Relaxed crystal structures

CoAlSi2Te6 (R3), relaxed in r2SCAN+rVV10:
{"group": "R3", "cell": {"a": 6.736, "c": 20.764}, "sites": [["Al", "3a", 0, 0, 0.1665], ["Co", "3a", 0, 0, 0.8345], ["Si", "3a", 0, 0, 0.4468], ["Si", "3a", 0, 0, 0.5563], ["Te", "9b", 0.0228, 0.3766, 0.4203], ["Te", "9b", 0.6236, 0.9818, 0.5809]]}

CoAlGe2Te6 (R3), relaxed in r2SCAN+rVV10:
{"group": "R3", "cell": {"a": 6.802, "c": 20.676}, "sites": [["Al", "3a", 0, 0, 0.1665], ["Co", "3a", 0, 0, 0.8348], ["Ge", "3a", 0, 0, 0.4442], ["Ge", "3a", 0, 0, 0.5594], ["Te", "9b", 0.0247, 0.3861, 0.4201], ["Te", "9b", 0.6143, 0.9807, 0.5814]]}

Sb2Te3 (P-3c1), relaxed in r2SCAN+rVV10:
{"group": "P-3c1", "cell": {"a": 11.281, "c": 21.731}, "sites": [["Sb", "4d", "1/3", "2/3", 0.0942], ["Sb", "12g", 0.7605, 0.8081, 0.0904], ["Sb", "12g", 0.9032, 0.5235, 0.0919], ["Te", "2b", 0, 0, 0], ["Te", "12g", 0.4292, 0.1422, 0.0012], ["Te", "4d", "1/3", "2/3", 0.8288], ["Te", "12g", 0.0975, 0.4776, 0.171], ["Te", "12g", 0.2388, 0.1864, 0.1686]]}

As2Te3 (P-3c1), relaxed in r2SCAN+rVV10:
{"group": "P-3c1", "cell": {"a": 10.677, "c": 20.825}, "sites": [["As", "4d", "1/3", "2/3", 0.0996], ["As", "12g", 0.7618, 0.8016, 0.0873], ["As", "12g", 0.8992, 0.5248, 0.0898], ["Te", "2b", 0, 0, 0], ["Te", "12g", 0.429, 0.1423, 0.004], ["Te", "4d", "1/3", "2/3", 0.8336], ["Te", "12g", 0.0981, 0.4774, 0.1683], ["Te", "12g", 0.2405, 0.1829, 0.1657]]}

As2Te3 (R-3c), no spin, relaxed in r2SCAN+rVV10:
{"group": "R-3c", "cell": {"a": 10.662, "c": 62.748}, "sites": [["As", "12c", 0, 0, 0.305], ["As", "36f", 0.7566, 0.8129, 0.9708], ["As", "36f", 0.9078, 0.5291, 0.9689], ["Te", "6b", 0, 0, 0], ["Te", "36f", 0.4282, 0.1415, 0.0013], ["Te", "12c", 0, 0, 0.39], ["Te", "36f", 0.0916, 0.4763, 0.9452], ["Te", "36f", 0.2359, 0.1946, 0.9444]]}

As2Te3 (P-31c), relaxed in r2SCAN+rVV10:
{"group": "P-31c", "cell": {"a": 10.666, "c": 20.882}, "sites": [["As", "4f", "1/3", "2/3", 0.087], ["As", "12i", 0.7626, 0.8112, 0.0899], ["As", "12i", 0.9074, 0.5233, 0.0884], ["Te", "2b", 0, 0, 0], ["Te", "12i", 0.4292, 0.145, -0.0011], ["Te", "4f", "1/3", "2/3", 0.8372], ["Te", "12i", 0.0938, 0.4728, 0.1656], ["Te", "12i", 0.2378, 0.194, 0.1657]]}

SbAsTe3 (P31c), relaxed in r2SCAN+rVV10:
{"group": "P31c", "cell": {"a": 10.968, "c": 21.32}, "sites": [["Sb", "2b", "1/3", "2/3", 0.0945], ["Sb", "6c", 0.7628, 0.8097, 0.0953], ["Sb", "6c", 0.9071, 0.524, 0.094], ["As", "2b", "1/3", "2/3", 0.4143], ["As", "6c", 0.2372, 0.1889, 0.9133], ["As", "6c", 0.0932, 0.477, 0.9147], ["Te", "2a", 0, 0, -0.0006], ["Te", "6c", 0.4294, 0.1453, -0.0017], ["Te", "6c", 0.5711, 0.8548, -0.0004], ["Te", "2b", "1/3", "2/3", 0.6749], ["Te", "6c", 0.0942, 0.4732, 0.1781], ["Te", "6c", 0.238, 0.1934, 0.1778], ["Te", "2b", "1/3", "2/3", 0.8449], ["Te", "6c", 0.9061, 0.5277, 0.8417], ["Te", "6c", 0.7621, 0.8063, 0.8419]]}

SbAsTe3 (R3c), no spin, relaxed in r2SCAN+rVV10:
{"group": "R3c", "cell": {"a": 10.966, "c": 63.949}, "sites": [["As", "6a", 0, 0, 0.3049], ["As", "18b", 0.7605, 0.8128, 0.9706], ["As", "18b", 0.9056, 0.5252, 0.9704], ["Sb", "6a", 0, 0, 0.6961], ["Sb", "18b", 0.239, 0.1903, 0.031], ["Sb", "18b", 0.0956, 0.4752, 0.0315], ["Te", "6a", 0, 0, -0.0011], ["Te", "18b", 0.4274, 0.1403, -0.0004], ["Te", "18b", 0.5719, 0.8583, -0.0014], ["Te", "6a", 0, 0, 0.3929], ["Te", "18b", 0.7634, 0.8087, 0.0589], ["Te", "18b", 0.906, 0.5222, 0.0581], ["Te", "6a", 0, 0, 0.6129], ["Te", "18b", 0.0925, 0.4778, 0.9472], ["Te", "18b", 0.2372, 0.1921, 0.9465]]}

SbAsTe3 (P3c1), no spin, relaxed in r2SCAN+rVV10:
{"group": "P3c1", "cell": {"a": 10.985, "c": 21.264}, "sites": [["Sb", "2b", "1/3", "2/3", 0.0975], ["Sb", "6d", 0.7631, 0.811, 0.0826], ["Sb", "6d", 0.9017, 0.5224, 0.0823], ["As", "2c", "2/3", "1/3", 0.9022], ["As", "6d", 0.2429, 0.2095, 0.9048], ["As", "6d", 0.099, 0.4732, 0.8993], ["Te", "2a", 0, 0, -0.0097], ["Te", "6d", 0.4285, 0.1421, -0.0098], ["Te", "6d", 0.5683, 0.8555, 0.9848], ["Te", "2c", "2/3", "1/3", 0.1663], ["Te", "6d", 0.0939, 0.4761, 0.1706], ["Te", "6d", 0.2389, 0.185, 0.1655], ["Te", "2b", "1/3", "2/3", 0.8279], ["Te", "6d", 0.9006, 0.5199, 0.8302], ["Te", "6d", 0.7567, 0.8154, 0.8302]]}

Sb6As8Te21 (P31c), no spin, relaxed in r2SCAN+rVV10:
{"group": "P31c", "cell": {"a": 10.954, "c": 21.348}, "sites": [["As", "2b", "1/3", "2/3", 0.593], ["Sb", "6c", 0.0975, 0.4801, 0.0739], ["Sb", "6c", 0.2358, 0.1916, 0.072], ["As", "2a", 0, 0, 0.8949], ["As", "6c", 0.432, 0.1398, 0.8902], ["As", "6c", 0.5792, 0.8822, 0.897], ["Te", "2b", "1/3", "2/3", -0.0165], ["Te", "6c", 0.7618, 0.8066, -0.0194], ["Te", "6c", 0.8997, 0.5198, -0.023], ["Te", "2a", 0, 0, 0.1568], ["Te", "6c", 0.4351, 0.1558, 0.1571], ["Te", "6c", 0.5716, 0.8527, 0.1576], ["Te", "2b", "1/3", "2/3", 0.3191], ["Te", "6c", 0.0884, 0.4817, 0.8219], ["Te", "6c", 0.2349, 0.1875, 0.8219]]}

Sb6As8Te21 (P31c), relaxed in r2SCAN+rVV10:
{"group": "P31c", "cell": {"a": 10.954, "c": 21.348}, "sites": [["As", "2b", "1/3", "2/3", 0.593], ["Sb", "6c", 0.0975, 0.4801, 0.0739], ["Sb", "6c", 0.2358, 0.1916, 0.072], ["As", "2a", 0, 0, 0.895], ["As", "6c", 0.432, 0.1398, 0.8902], ["As", "6c", 0.5792, 0.8821, 0.897], ["Te", "2b", "1/3", "2/3", 0.9835], ["Te", "6c", 0.7618, 0.8066, 0.9806], ["Te", "6c", 0.8998, 0.5198, 0.977], ["Te", "2a", 0, 0, 0.1568], ["Te", "6c", 0.4351, 0.1558, 0.1571], ["Te", "6c", 0.5716, 0.8527, 0.1576], ["Te", "2b", "1/3", "2/3", 0.3191], ["Te", "6c", 0.0884, 0.4816, 0.8219], ["Te", "6c", 0.2349, 0.1875, 0.8219]]}
